Relaxed point defects in LaCdPO (P4/nmm)

Each is one defect in a periodic cell, named by the atoms that it adds and removes. Nearby atoms may have rearranged, and its site needn't be the most stable one. Unless it was free, the lattice is the bulk crystal's, which may come from another functional.

Cd in place of one O atom (Cd17La16O15P16, charge +4), loosely relaxed in r2SCAN:
64
Lattice="-8.3585 -8.3585 0 8.3585 -8.3585 0 0 -8.3585 9.1356" pbc="T T T"
O 1.296 -13.852 0.006
O -3.117 -13.568 0.014
O -1.016 -11.537 0.029
O 1.057 -9.435 0.044
O 5.242 -9.418 0.013
O -3.183 -9.336 0.017
O -7.064 -9.133 0.009
O 3.158 -7.315 0.033
O -3.184 -5.285 0.019
O 1.055 -5.192 0.044
O -1.016 -3.093 0.031
O -1.021 -7.314 0.065
La 1.098 -11.543 1.159
La 1.091 -7.314 1.205
La 5.243 -7.315 1.167
La 1.099 -3.084 1.163
La -3.13 -11.476 1.252
La 5.23 -11.504 1.257
La -2.961 -7.312 1.292
La 0.826 -15.668 1.737
P -5.146 -13.5 2.797
P -1.1 -9.452 2.829
P 3.212 -9.488 2.797
P -1.101 -5.178 2.83
P 3.095 -13.655 2.904
P -5.264 -9.331 2.904
P -1.048 -17.732 2.974
P -1.05 -13.612 2.974
Cd 1.071 -9.543 4.345
Cd 3.308 -7.314 4.311
Cd 1.07 -5.087 4.345
Cd -1.146 -7.316 4.46
Cd -1.044 -19.86 4.609
Cd -3.142 -17.786 4.611
Cd -3.14 -13.561 4.614
Cd 5.207 -13.597 4.561
Cd -1.043 -11.484 4.609
Cd 3.147 -11.539 4.555
Cd -5.211 -11.449 4.554
Cd -3.152 -9.39 4.561
Cd 1.045 -17.765 4.679
Cd 3.136 -15.671 4.697
Cd 1.043 -13.58 4.68
Cd -1.095 -15.675 4.779
P 1.12 -7.314 5.638
P 1.063 -19.899 6.269
P -3.262 -15.674 6.324
P 5.27 -15.673 6.288
P -3.121 -11.46 6.267
P 5.236 -11.526 6.267
P 1.062 -11.447 6.271
P 1.034 -15.673 6.361
La -5.057 -18.035 7.809
La -5.056 -13.308 7.806
La -1.195 -21.841 7.942
Cd -7.295 -15.672 7.934
La -1.192 -9.505 7.945
La -1.004 -17.762 8.017
La 3.13 -17.723 7.977
La -1.008 -13.583 8.016
La 3.128 -13.624 7.98
O -0.956 -24.03 9.111
O -5.193 -19.861 9.128
O 3.167 -19.843 9.13

Cd in place of one O atom (Cd17La16O15P16, charge -2), loosely relaxed in r2SCAN:
64
Lattice="-8.3585 -8.3585 0 8.3585 -8.3585 0 0 -8.3585 9.1356" pbc="T T T"
O -1.045 -7.314 0.044
O -1.036 -15.672 0.129
O 3.128 -7.315 0.057
La 1.026 -11.479 1.148
La -3.1 -11.544 1.154
La 5.261 -11.442 1.156
La -3.027 -7.313 1.221
La 1.028 -3.15 1.153
La 1.02 -7.313 1.276
La 5.205 -7.315 1.296
La 0.691 -15.67 1.62
P -1.177 -9.537 2.686
P -1.176 -5.091 2.688
P -0.994 -17.791 2.809
P -0.998 -13.554 2.813
P 3.059 -13.628 2.805
P -5.298 -9.359 2.804
P -5.226 -13.642 2.95
P 3.131 -9.344 2.952
Cd 5.217 -13.617 4.437
Cd -5.239 -11.483 4.442
Cd 3.117 -11.506 4.442
Cd -3.144 -9.369 4.435
Cd -0.95 -7.315 4.359
Cd -1.055 -11.477 4.464
Cd 7.301 -11.504 4.463
Cd 1.021 -17.743 4.562
Cd -1.185 -15.676 4.634
Cd 3.126 -15.671 4.569
Cd 1.017 -13.603 4.564
Cd 0.986 -9.257 4.611
Cd 0.981 -5.368 4.604
Cd -3.131 -17.624 4.687
Cd -3.126 -13.719 4.685
Cd -5.244 -15.669 4.797
P 5.299 -15.673 6.143
P 1.016 -19.848 6.161
P -3.13 -11.456 6.156
P 1.017 -11.499 6.163
P 5.227 -11.531 6.157
P 1.012 -15.673 6.251
P -7.113 -15.672 6.688
P -3.477 -15.67 6.805
La -5.168 -18.203 7.711
La -5.168 -13.142 7.712
La -0.956 -21.986 7.971
La -1.08 -17.756 7.963
La 3.15 -17.653 7.962
La 3.149 -13.693 7.963
La -1.08 -13.588 7.963
La -0.952 -9.359 7.973
Cd -5.613 -15.671 8.834
O 1.096 -21.757 9.047
O 1.1 -9.589 9.048
O -1.054 -19.872 9.061
O 3.161 -19.688 9.12
O -3.162 -17.861 9.109
O 1.037 -17.714 9.115
O 5.243 -17.686 9.12
O 5.242 -13.659 9.121
O 1.036 -13.63 9.116
O -3.161 -13.482 9.109
O 3.16 -11.657 9.119
O -1.052 -11.475 9.063

Cd in place of one O atom (Cd17La16O15P16, charge -4), loosely relaxed in r2SCAN:
64
Lattice="-8.3585 -8.3585 0 8.3585 -8.3585 0 0 -8.3585 9.1356" pbc="T T T"
O 5.196 -9.379 0
O 5.197 -5.244 0.002
O 0.944 -13.67 0.131
O -1.006 -11.549 0.101
O 1.125 -9.441 0.059
O -7.412 -9.312 0.13
Cd -5.232 -7.314 0.099
O 7.195 -7.313 0.09
O 1.125 -5.182 0.06
O -1.005 -3.076 0.101
O -0.943 -7.315 0.151
La 5.238 -11.532 1.147
La -3.12 -11.448 1.148
La 1.128 -11.588 1.193
La 1.141 -7.312 1.175
La 5.158 -7.312 1.204
La 1.129 -3.037 1.194
La -2.73 -7.314 1.46
La 0.683 -15.669 1.568
P 3.353 -13.815 2.125
P -5.007 -9.167 2.128
P -5.268 -13.543 2.936
P -0.991 -9.429 2.921
P 3.092 -9.436 2.934
P -0.99 -5.194 2.92
P -1.049 -17.742 3.036
P -1.05 -13.598 3.037
Cd 3.041 -15.664 4.042
Cd 5.061 -13.589 4.348
Cd -3.306 -9.39 4.347
Cd 2.98 -11.724 4.44
Cd -5.381 -11.262 4.45
Cd -3.198 -13.537 4.582
Cd 5.159 -9.446 4.58
Cd 3.099 -7.31 4.572
Cd -0.982 -19.829 4.66
Cd 1.174 -17.572 4.726
Cd 1.166 -13.766 4.734
Cd -7.31 -13.568 4.663
Cd -0.987 -11.507 4.659
Cd 1.053 -9.416 4.663
Cd -1.064 -7.314 4.683
Cd -1.092 -15.672 4.812
P 5.07 -15.67 6.082
P 5.215 -11.555 6.191
P -3.145 -11.427 6.191
P -3.257 -15.671 6.29
P 1.061 -7.313 6.342
P 0.943 -19.983 6.465
P 0.943 -11.361 6.463
P 0.8 -15.672 6.661
La -5.074 -18.091 7.678
La -5.075 -13.256 7.683
La 3.135 -17.715 7.842
La 3.137 -13.629 7.846
La -1.005 -21.95 8.027
La -0.934 -17.79 7.984
La -0.933 -13.555 7.986
La -1.003 -9.391 8.027
O -3.011 -17.905 8.898
O -3.01 -13.437 8.899
O 3.168 -19.782 9.034
O 3.169 -11.56 9.035
O 3.163 -15.672 9.107

Cd in place of one O atom (Cd17La16O15P16, charge +3, atomic moments summing to 0.5 μB), loosely relaxed in r2SCAN:
64
Lattice="-8.3585 -8.3585 0 8.3585 -8.3585 0 0 -8.3585 9.1356" pbc="T T T"
O 1.13 -13.729 0.008
O -3.096 -13.609 0.023
O -5.162 -11.567 0.025
O -0.994 -11.548 0.022
O 3.197 -11.419 0.024
O 1.066 -9.417 0.02
O 5.263 -9.376 0.022
O -7.224 -9.256 0.004
O -1.039 -7.314 0.024
O 3.149 -7.313 0.037
O 1.067 -5.21 0.022
O -0.994 -3.079 0.022
O -1.002 -15.672 0.112
La -3.026 -7.312 1.149
La -3.07 -11.548 1.243
La 1.097 -11.535 1.168
La 5.289 -11.434 1.245
La 1.064 -7.314 1.2
La 5.213 -7.314 1.243
La 1.097 -3.091 1.166
La 0.734 -15.674 1.672
P 3.081 -13.643 2.848
P -1.092 -9.461 2.813
P -5.277 -9.343 2.848
P -1.091 -5.169 2.814
P -5.202 -13.565 2.857
P 3.156 -9.42 2.857
P -1.082 -17.73 2.994
P -1.082 -13.615 2.993
Cd -1.228 -7.315 4.336
Cd 1.029 -9.478 4.43
Cd 1.029 -5.152 4.43
Cd 5.18 -13.591 4.523
Cd -5.229 -11.454 4.501
Cd 3.129 -11.531 4.501
Cd -3.179 -9.397 4.522
Cd 3.118 -7.314 4.509
Cd -1.04 -19.864 4.599
Cd 1.04 -17.758 4.642
Cd 3.11 -15.672 4.623
Cd -3.18 -13.587 4.614
Cd 1.04 -13.588 4.641
Cd -1.041 -11.482 4.599
Cd 5.177 -9.4 4.614
Cd -1.124 -15.673 4.8
P 0.832 -7.314 5.889
P 1.081 -19.871 6.25
P 5.221 -15.673 6.235
P 5.254 -11.554 6.229
P 1.08 -11.475 6.25
P -3.107 -11.433 6.231
P 1.028 -15.672 6.328
P -3.294 -15.672 6.359
La -4.982 -18.187 7.768
La -4.987 -13.165 7.773
La -1.045 -21.963 7.984
La -0.975 -17.801 7.99
La 3.169 -17.688 7.967
La 3.168 -13.655 7.966
La -0.973 -13.543 7.994
La -1.042 -9.381 7.985
Cd -6.558 -15.67 8.08
O -3.145 -17.779 9.12
O -3.144 -13.562 9.121

Cd in place of one O atom (Cd17La16O15P16, charge -3, atomic moments summing to 0.5 μB), loosely relaxed in r2SCAN:
64
Lattice="-8.3585 -8.3585 0 8.3585 -8.3585 0 0 -8.3585 9.1356" pbc="T T T"
O 1.108 -9.427 0.032
O 1.107 -5.198 0.032
O 0.964 -13.663 0.123
O -1.019 -11.536 0.1
O -7.393 -9.32 0.123
O -0.929 -7.314 0.068
O 7.206 -7.313 0.088
O -1.018 -3.089 0.101
Cd -5.123 -7.309 0.178
La -3.13 -11.456 1.145
La 5.229 -11.526 1.145
La 1.109 -11.576 1.206
La 1.15 -7.312 1.167
La 5.149 -7.312 1.19
La 1.107 -3.05 1.207
La 0.698 -15.669 1.507
La -2.649 -7.314 1.514
P 3.375 -13.832 2.246
P -4.989 -9.146 2.247
P -5.259 -13.574 2.916
P -0.968 -9.414 2.927
P 3.099 -9.408 2.915
P -0.965 -5.212 2.925
P -1.054 -17.754 3.003
P -1.054 -13.585 3.005
Cd 3.017 -15.662 4.205
Cd 5.094 -13.614 4.381
Cd 3.009 -11.688 4.372
Cd -5.353 -11.3 4.381
Cd -3.275 -9.368 4.382
Cd -3.189 -13.554 4.578
Cd 5.168 -9.429 4.578
Cd 3.11 -7.312 4.591
Cd -1.019 -19.85 4.651
Cd 1.143 -17.72 4.702
Cd -1.072 -15.671 4.744
Cd -7.29 -13.556 4.672
Cd 1.136 -13.615 4.716
Cd -1.024 -11.487 4.652
Cd 1.072 -9.431 4.672
Cd -1.032 -7.315 4.71
P 5.102 -15.67 6.131
P 5.158 -11.562 6.16
P -3.2 -11.421 6.163
P -3.216 -15.671 6.295
P 1.078 -7.314 6.352
P 0.895 -19.982 6.476
P 0.902 -15.673 6.489
P 0.893 -11.361 6.477
La -5.128 -18.077 7.701
La -5.125 -13.264 7.7
La 3.13 -17.73 7.85
La 3.13 -13.612 7.854
La -1.012 -21.942 8.023
La -0.958 -17.803 7.972
La -0.956 -13.54 7.972
La -1.01 -9.401 8.024
O -3.045 -17.911 8.901
O -3.041 -13.431 8.902
O 3.147 -19.796 9.061
O 5.189 -17.75 9.13
O 3.157 -15.672 9.091
O 5.189 -13.59 9.132
O 3.145 -11.545 9.063

Cd in place of one P atom (Cd17La16O16P15, charge +1), loosely relaxed in r2SCAN:
64
Lattice="-8.3585 -8.3585 0 8.3585 -8.3585 0 0 -8.3585 9.1356" pbc="T T T"
O -3.116 -13.572 0.038
O -5.216 -11.474 0.037
O -1.049 -11.496 0.02
O 3.142 -11.513 0.037
O -3.136 -9.408 0.021
O 5.241 -9.411 0.037
O -1.049 -7.314 0.04
O -3.136 -5.218 0.022
O -1.048 -3.133 0.02
O 1.043 -9.427 0.085
O 3.176 -7.315 0.13
O 1.044 -5.199 0.085
La 1.043 -15.672 1.121
La -3.128 -11.488 1.229
La 1.04 -11.495 1.203
La 5.23 -11.494 1.228
La -3.119 -7.313 1.173
La 1.05 -7.313 1.193
La 5.239 -7.312 1.229
La 1.041 -3.131 1.206
P -1.121 -17.819 2.787
P -1.121 -13.525 2.788
P 3.16 -13.54 2.799
P -5.199 -9.445 2.799
P -5.23 -13.563 2.941
P -1.076 -9.402 2.938
P 3.129 -9.423 2.942
P -1.077 -5.224 2.938
Cd 1.021 -17.715 4.314
Cd 3.138 -15.672 4.28
Cd 1.021 -13.629 4.315
Cd -0.979 -15.672 4.355
Cd -1.058 -19.833 4.603
Cd -3.126 -17.759 4.598
Cd -5.206 -15.672 4.593
Cd -7.326 -13.558 4.588
Cd -3.126 -13.586 4.597
Cd 5.208 -13.572 4.615
Cd -5.222 -11.479 4.617
Cd -1.058 -11.51 4.604
Cd 3.137 -11.508 4.618
Cd -3.15 -9.414 4.614
Cd 1.034 -9.427 4.587
Cd -1.078 -7.314 4.602
P 1.043 -19.639 6.214
P -2.929 -15.672 6.229
P 4.991 -15.674 6.231
P 1.042 -11.705 6.214
P -3.134 -11.493 6.291
P 5.225 -11.493 6.292
P 1.037 -7.313 6.262
Cd 1.14 -15.674 6.476
La -1.059 -21.926 7.987
La -5.206 -17.779 7.978
La -1.057 -17.787 8.032
La -5.205 -13.566 7.979
La -1.058 -13.559 8.031
La -1.059 -9.419 7.988
La 3.167 -17.78 8.067
La 3.169 -13.567 8.067
O 1.046 -21.928 9.107
O -5.207 -15.673 9.102
O 7.303 -15.672 9.112
O 1.046 -9.416 9.107

Cd in place of one P atom (Cd17La16O16P15, charge +3), loosely relaxed in r2SCAN:
64
Lattice="-8.3585 -8.3585 0 8.3585 -8.3585 0 0 -8.3585 9.1356" pbc="T T T"
O -3.119 -13.571 0.032
O -5.21 -11.475 0.044
O -1.06 -11.518 0.036
O 3.148 -11.512 0.045
O 5.239 -9.412 0.033
O -1.061 -3.111 0.035
O -3.149 -9.419 0.052
O -3.149 -5.206 0.052
La 1.048 -15.673 1.136
La 1.042 -7.312 1.136
La 5.19 -7.313 1.144
La -3.13 -11.498 1.237
La 1.041 -11.472 1.157
La 5.228 -11.484 1.238
La -3.103 -7.312 1.16
La 1.041 -3.158 1.158
P -1.029 -17.777 2.897
P -5.204 -13.573 2.882
P -1.029 -13.566 2.898
P 3.113 -13.605 2.892
P -5.245 -9.378 2.892
P -1.061 -9.413 2.882
P 3.155 -9.411 2.882
P -1.06 -5.213 2.883
Cd 1.044 -17.859 4.44
Cd -1.173 -15.672 4.37
Cd 3.227 -15.671 4.436
Cd 1.044 -13.484 4.444
Cd 1.05 -9.402 4.525
Cd -1.044 -7.313 4.546
Cd 3.153 -7.313 4.547
Cd 1.049 -5.225 4.526
Cd -3.157 -13.558 4.608
Cd 5.245 -13.572 4.585
Cd -5.204 -11.509 4.59
Cd -1.063 -11.462 4.618
Cd 3.156 -11.476 4.591
Cd 7.297 -11.521 4.617
Cd -3.115 -9.413 4.584
Cd 5.202 -9.427 4.608
P 1.056 -19.773 6.243
P 1.055 -11.57 6.244
P 1.063 -7.314 6.231
P -2.991 -15.671 6.26
P 5.123 -15.672 6.253
P -3.139 -11.485 6.285
P 5.221 -11.499 6.285
Cd 1.008 -15.673 6.353
La -1.044 -21.948 7.973
La 3.213 -17.85 7.999
La -5.223 -17.761 7.979
La -1.129 -17.847 8.002
La -5.223 -13.585 7.982
La -1.13 -13.5 8.002
La 3.214 -13.494 7.995
La -1.042 -9.396 7.975
O 3.105 -15.672 9.044
O 1.046 -21.929 9.125
O 1.038 -17.745 9.054
O -5.201 -15.674 9.123
O -1.021 -15.672 9.051
O 7.301 -15.672 9.133
O 1.041 -13.597 9.055
O 1.047 -9.415 9.125

Cd in place of one P atom (Cd17La16O16P15, charge -1, atomic moments summing to 0.9 μB), relaxed in r2SCAN:
64
Lattice="-8.3585 -8.3585 0 8.3585 -8.3585 0 0 -8.3585 9.1356" pbc="T T T"
O -1.03 -15.671 0.016
O 1.045 -13.591 0.006
O -5.223 -11.48 0.001
O 3.136 -11.505 0.001
O -7.313 -9.394 0.006
O 1.043 -9.425 0.02
O -5.23 -7.314 0.006
O 1.043 -5.201 0.021
O 3.177 -7.314 0.074
La 1.045 -7.313 1.14
La 1.044 -15.672 1.211
La -3.131 -11.494 1.177
La 1.037 -11.491 1.169
La 5.227 -11.492 1.175
La -3.133 -7.316 1.172
La 5.242 -7.31 1.205
La 1.035 -3.135 1.169
P -1.124 -17.827 2.783
P -1.124 -13.516 2.784
P -5.241 -13.574 2.885
P 3.151 -13.575 2.857
P -5.208 -9.41 2.858
P -1.055 -9.396 2.877
P 3.118 -9.41 2.884
P -1.055 -5.23 2.876
Cd 1.004 -17.721 4.488
Cd -3.124 -13.596 4.545
Cd 1.004 -13.622 4.487
Cd 5.232 -9.388 4.544
Cd -5.232 -15.671 4.582
Cd -0.993 -15.672 4.559
Cd 3.157 -15.671 4.584
Cd 5.231 -13.587 4.575
Cd -5.231 -11.48 4.581
Cd -1.045 -11.502 4.559
Cd 3.128 -11.505 4.58
Cd 7.313 -11.482 4.557
Cd -3.129 -9.398 4.576
Cd 1.041 -9.401 4.558
Cd -1.025 -7.314 4.573
Cd 1.039 -5.225 4.559
P 1.039 -19.844 6.23
P -3.151 -15.672 6.232
P 1.039 -11.5 6.229
P 5.225 -11.488 6.249
P 5.295 -15.671 6.259
P -3.133 -11.497 6.25
P 1.049 -7.313 6.26
Cd 1.107 -15.672 6.434
La -1.038 -21.95 7.97
La -5.23 -17.756 7.968
La -1.065 -17.782 7.957
La 3.168 -17.765 7.986
La -5.229 -13.587 7.97
La -1.065 -13.565 7.959
La 3.167 -13.58 7.986
La -1.038 -9.392 7.97
O -3.121 -21.935 9.131
O -1.046 -19.848 9.114
O -3.143 -17.757 9.129
O 5.238 -17.764 9.133
O -1.064 -15.674 9.134
O -3.142 -13.589 9.13
O -1.046 -11.497 9.112

Cd in place of one La atom (Cd17La15O16P16, charge -1), relaxed in r2SCAN:
64
Lattice="-8.3585 -8.3585 0 8.3585 -8.3585 0 0 -8.3585 9.1356" pbc="T T T"
O -3.14 -13.576 0.022
O -5.216 -11.5 0.03
O -1.046 -11.485 0.022
O 3.145 -11.483 0.03
O -3.126 -9.405 0.022
O 1.046 -9.402 0.031
O 5.219 -9.406 0.024
O -1.041 -7.313 0.036
O 3.138 -7.313 0.036
O -3.124 -5.217 0.024
O 1.046 -5.221 0.033
O -1.046 -3.14 0.026
Cd 1.051 -15.669 0.818
La -3.131 -11.492 1.2
La 1.047 -11.527 1.191
La 5.226 -11.489 1.207
La -3.171 -7.311 1.195
La 1.047 -7.312 1.204
La 5.264 -7.311 1.196
La 1.046 -3.096 1.195
P -1.072 -17.776 2.884
P -5.236 -13.584 2.909
P -1.07 -13.569 2.882
P 3.15 -13.571 2.88
P -5.206 -9.418 2.881
P -1.05 -9.402 2.913
P 3.123 -9.402 2.909
P -1.05 -5.226 2.914
Cd 1.043 -17.747 4.508
Cd -1.036 -15.673 4.543
Cd 3.126 -15.673 4.536
Cd 1.043 -13.6 4.51
Cd -1.051 -19.84 4.6
Cd -3.135 -17.768 4.579
Cd -5.221 -15.672 4.603
Cd -7.318 -13.575 4.586
Cd -3.134 -13.579 4.575
Cd 5.215 -13.578 4.583
Cd -5.222 -11.484 4.597
Cd -1.05 -11.506 4.599
Cd 3.135 -11.505 4.595
Cd -3.142 -9.411 4.585
Cd 1.041 -9.412 4.585
Cd -1.053 -7.315 4.607
P 1.049 -15.673 6.239
P 1.046 -19.831 6.263
P -3.117 -15.672 6.266
P 5.206 -15.673 6.269
P -3.136 -11.498 6.296
P 1.046 -11.515 6.264
P 5.221 -11.491 6.296
P 1.046 -7.314 6.275
La -1.041 -21.939 7.984
La -5.219 -17.761 7.986
La -1.038 -17.757 7.994
La 3.136 -17.757 7.996
La -5.217 -13.579 7.986
La -1.037 -13.584 7.996
La 3.135 -13.584 7.995
La -1.04 -9.402 7.986
O 1.048 -21.878 9.097
O -5.166 -15.671 9.107
O 7.263 -15.671 9.107
O 1.048 -9.461 9.1

One O vacancy (Cd32La32O31P32, charge +2), relaxed in r2SCAN:
127
Lattice="8.3585 8.3585 -9.1356 8.3585 -8.3585 -9.1356 -8.3585 8.3585 -9.1356" pbc="T T T"
P 7.305 7.324 -24.523
Cd 7.319 5.219 -22.849
Cd 5.216 7.318 -22.829
Cd 7.309 9.402 -22.805
Cd 5.216 11.488 -22.828
P 5.214 5.228 -21.154
P 9.407 5.236 -21.167
P 5.218 9.403 -21.14
La 3.136 3.34 -19.591
La 7.302 3.127 -19.453
La 11.494 3.145 -19.465
La 7.305 7.314 -19.435
La 3.133 7.354 -19.437
La 3.134 11.453 -19.438
O 11.493 1.046 -18.288
O 1.143 3.034 -18.268
O 5.122 3.035 -18.272
O 9.395 3.132 -18.29
O 3.134 5.23 -18.301
O 7.28 5.191 -18.273
O 11.493 5.219 -18.278
O 9.392 7.304 -18.27
O 3.135 9.404 -18.254
O 7.307 9.403 -18.266
O 3.136 13.577 -18.301
O 7.32 1.045 -18.245
O 15.666 1.045 -18.243
O 1.048 7.305 -18.248
O 5.22 7.305 -18.249
O 1.049 11.503 -18.249
La 9.442 1.046 -17.1
La 13.543 1.046 -17.098
La 1.05 5.209 -17.09
La 5.216 5.211 -17.091
La 9.401 5.218 -17.11
La 1.037 9.404 -17.074
La 5.232 9.404 -17.075
La 1.052 13.597 -17.09
La 0.836 1.046 -16.946
La 5.43 1.045 -16.948
P 3.135 -0.986 -15.442
P 7.321 -1.034 -15.388
P 11.493 -1.039 -15.399
P -1.054 3.122 -15.387
P 3.134 3.075 -15.442
P 7.321 3.122 -15.388
P 11.493 3.128 -15.398
P -1.054 7.315 -15.379
P 3.135 7.306 -15.397
P 7.323 7.315 -15.378
P -1.054 11.49 -15.379
P 3.135 11.5 -15.398
Cd 11.492 -3.134 -13.755
Cd 11.492 5.223 -13.755
Cd 3.134 -3.122 -13.745
Cd 7.307 -3.139 -13.713
Cd 1.053 -1.038 -13.698
Cd 5.215 -1.038 -13.697
Cd 9.41 -1.04 -13.693
Cd 3.134 1.045 -13.69
Cd 7.317 1.044 -13.67
Cd 11.493 1.045 -13.712
Cd 1.053 3.128 -13.697
Cd 5.214 3.128 -13.698
Cd 9.41 3.13 -13.693
Cd -1.04 5.228 -13.713
Cd 3.134 5.211 -13.743
Cd 7.307 5.227 -13.712
Cd -3.14 7.323 -13.694
Cd 1.049 7.315 -13.693
Cd 5.221 7.315 -13.692
Cd -1.052 9.403 -13.689
Cd 3.135 9.403 -13.713
Cd -3.14 11.483 -13.694
Cd 1.049 11.491 -13.694
Cd 5.22 11.492 -13.693
P 5.22 -3.122 -12.031
P 9.412 -3.13 -12.019
P 1.044 1.045 -12.006
P 5.225 1.045 -12.006
P 9.41 1.045 -12.005
P -3.144 5.221 -12.018
P 1.048 5.213 -12.03
P 5.22 5.212 -12.03
P 9.413 5.221 -12.018
P -3.186 9.403 -11.971
P 1.038 9.404 -12.01
P 5.232 9.404 -12.009
La -5.223 7.108 -10.454
La 7.327 -5.232 -10.315
La 3.134 -1.044 -10.307
La 7.324 -1.044 -10.299
La -1.052 3.134 -10.297
La 3.134 3.134 -10.302
La 7.324 3.135 -10.297
La -1.056 7.323 -10.32
La 3.136 7.307 -10.33
La 7.327 7.324 -10.317
O 5.233 -5.227 -9.154
O 1.036 7.319 -9.155
O 5.233 7.319 -9.154
O 7.347 -3.167 -9.138
O 5.236 -1.054 -9.136
O 3.135 1.045 -9.135
O 7.322 1.045 -9.132
O -3.138 3.144 -9.114
O 1.033 3.146 -9.132
O 5.236 3.146 -9.134
O 3.135 5.231 -9.142
O -1.078 5.259 -9.139
O 7.348 5.258 -9.138
O -7.213 7.415 -9.133
O -3.234 7.417 -9.134
La 5.226 -3.14 -7.976
La 1.044 1.045 -7.961
La 5.226 1.045 -7.964
La -3.14 5.237 -7.957
La 1.042 5.235 -7.975
La 5.227 5.234 -7.976
P 3.134 -1.044 -6.266
P 3.135 3.133 -6.266
P -1.035 3.132 -6.243
Cd 1.05 -1.035 -4.558
Cd -1.037 1.045 -4.552
Cd 3.134 1.045 -4.595
Cd 1.05 3.125 -4.558
P 1.097 1.045 -2.834

P in place of one Cd atom (Cd31La32O32P33, charge +3), relaxed in r2SCAN:
128
Lattice="8.3585 8.3585 -9.1356 8.3585 -8.3585 -9.1356 -8.3585 8.3585 -9.1356" pbc="T T T"
P 7.314 7.281 -24.541
Cd 7.25 5.158 -22.844
Cd 9.281 7.191 -22.824
Cd 5.216 7.299 -22.813
P 5.324 9.405 -21.171
P 5.212 5.215 -21.134
P 9.384 5.218 -21.129
La 3.132 3.133 -19.446
La 7.313 3.127 -19.446
La 11.491 3.126 -19.435
La 3.133 7.299 -19.431
La 7.298 7.28 -19.443
La 3.133 11.507 -19.427
O 3.134 1.043 -18.268
O 7.321 1.044 -18.281
O 11.493 1.044 -18.267
O 15.664 1.044 -18.282
O 9.399 3.138 -18.264
O 7.31 5.228 -18.271
O 11.492 5.216 -18.254
O 1.039 7.311 -18.271
O 5.228 7.312 -18.273
O 3.134 9.402 -18.27
O 1.039 11.495 -18.269
O 1.053 3.142 -18.237
O 5.213 3.143 -18.238
O 3.133 5.212 -18.213
La 1.023 1.042 -17.126
La 5.242 1.044 -17.125
La 9.413 1.043 -17.101
La 13.572 1.043 -17.102
La 1.008 5.244 -17.102
La 5.258 5.246 -17.103
La 9.408 5.227 -17.088
La 1.026 9.402 -17.112
La 5.242 9.403 -17.115
La 1.008 13.562 -17.101
P 7.312 -1.078 -15.405
P 11.494 -1.043 -15.378
P 11.494 3.132 -15.378
P -1.045 3.167 -15.406
P 7.312 3.167 -15.405
P 3.135 7.219 -15.366
P -1.052 7.33 -15.401
P 7.321 7.33 -15.401
P -1.052 11.477 -15.401
P 3.135 11.585 -15.367
P 3.136 -0.639 -15.102
P 3.134 2.727 -15.103
Cd -1.04 1.045 -13.839
Cd 7.308 1.045 -13.838
Cd 7.38 -3.201 -13.707
Cd 11.494 -3.145 -13.719
Cd 5.347 -1.169 -13.686
Cd 9.413 -1.059 -13.679
P 3.135 1.044 -13.696
Cd 11.494 1.045 -13.713
Cd 9.412 3.149 -13.679
Cd -3.142 3.15 -13.678
Cd 0.922 3.258 -13.69
Cd 5.347 3.259 -13.687
Cd -1.109 5.291 -13.71
Cd 7.379 5.291 -13.709
Cd -3.161 7.34 -13.689
Cd 1.032 7.323 -13.699
Cd 5.238 7.323 -13.698
Cd -1.055 9.404 -13.7
Cd 3.136 9.403 -13.706
Cd -3.16 11.468 -13.688
Cd 1.032 11.484 -13.698
Cd 3.135 -3.125 -13.604
Cd 3.135 5.213 -13.604
P 1.434 1.046 -12.296
P 4.836 1.045 -12.295
P 5.245 -3.141 -11.992
P 9.417 -3.143 -11.998
P 9.305 1.046 -12.035
P -3.146 5.235 -11.998
P 1.025 5.231 -11.994
P 5.245 5.231 -11.993
P 9.417 5.234 -11.998
P -3.137 9.404 -11.995
P 1.049 9.403 -12.018
P 5.22 9.403 -12.017
La 7.313 -5.232 -10.311
La 3.133 -1.066 -10.274
La 7.331 -1.079 -10.308
La -1.061 3.17 -10.308
La 3.133 3.152 -10.273
La 7.33 3.168 -10.307
La -5.225 7.312 -10.31
La -1.045 7.32 -10.313
La 3.134 7.322 -10.3
La 7.313 7.319 -10.313
O 1.037 -1.036 -9.161
O 5.232 -1.035 -9.162
O -1.029 1.045 -9.196
O 7.298 1.044 -9.194
O 1.036 3.126 -9.161
O 5.232 3.124 -9.162
O 5.226 -5.221 -9.13
O 7.316 -3.131 -9.137
O 3.135 1.044 -9.132
O -3.129 3.137 -9.136
O -5.225 5.235 -9.075
O -1.048 5.22 -9.135
O 3.134 5.231 -9.119
O 7.316 5.219 -9.136
O -7.305 7.304 -9.103
O -3.145 7.305 -9.102
O 1.041 7.309 -9.13
O 5.227 7.309 -9.131
La 5.218 -3.132 -7.955
La 1.043 1.045 -7.957
La 5.225 1.044 -7.955
La -3.099 5.202 -7.965
La 1.051 5.221 -7.952
La 5.218 5.221 -7.954
P 3.134 -1.042 -6.267
P -1.037 3.119 -6.265
P 3.135 3.131 -6.267
Cd 3.135 -3.124 -4.584
Cd 1.071 -1.018 -4.553
Cd -1.035 1.045 -4.565
Cd 3.135 1.046 -4.576
Cd -3.12 3.126 -4.562
Cd 1.071 3.109 -4.552
P 1.048 1.045 -2.86
